Relaxed structures: Pnma Sb2Se3(100) on R3m BaTiO3(11-20)

1 cell of Sb2Se3(100) on 2 of BaTiO3(11-20), with [010] along [1-10-1]; the film is strained by +0.3% and −2.6% in the plane and +1.5% along its normal. The learned potential PET-MAD placed the film on the substrate, for up to three pairs of terminations. DFT then relaxed up to 6 Å on each side of the interface, with the rest of the substrate held and the rest of the film rigid, and the same atoms of each slab alone.

The strained slab of Pnma Sb2Se3(100) alone (16 Sb and 24 Se atoms), relaxed in r2SCAN+rVV10:
40
Lattice="4.0016 0 0 0.0307 11.3289 0 0 0 38.4" pbc="T T F"
Se 1.997 1.487 7.417
Sb 3.998 3.147 8.307
Se 4.023 9.8 8.273
Se 2 5.181 9.496
Sb 2.021 11.029 9.54
Sb 4.005 7.329 10.445
Se 3.999 2.158 10.681
Se 2.004 8.781 11.566
Sb 1.998 4.049 11.827
Se 4.001 5.868 12.651
Se 1.984 0.195 13.591
Sb 4.015 9.76 14.384
Se 3.991 3.081 14.593
Se 2.014 7.843 15.526
Sb 1.992 1.734 15.794
Sb 4.008 5.587 16.487
Se 4.016 10.836 16.759
Se 2.01 4.266 17.706
Sb 2.016 8.905 17.911
Se 4.013 7.141 18.692
Se 1.997 1.478 19.67
Sb 3.999 3.239 20.471
Se 4.022 9.916 20.669
Se 1.998 5.159 21.614
Sb 2.019 11.26 21.869
Sb 4.005 7.409 22.581
Se 3.998 2.164 22.849
Se 2.002 8.739 23.787
Sb 1.997 4.091 23.991
Se 4.002 5.857 24.781
Se 1.984 0.195 25.757
Sb 4.01 9.72 26.59
Se 3.988 3.131 26.83
Se 2.02 7.83 27.73
Sb 1.987 1.676 27.959
Sb 4.007 5.373 28.881
Se 4.018 10.873 28.91
Se 2.006 4.137 30.137
Sb 2.014 8.826 30.108
Se 4.014 7.165 31.006
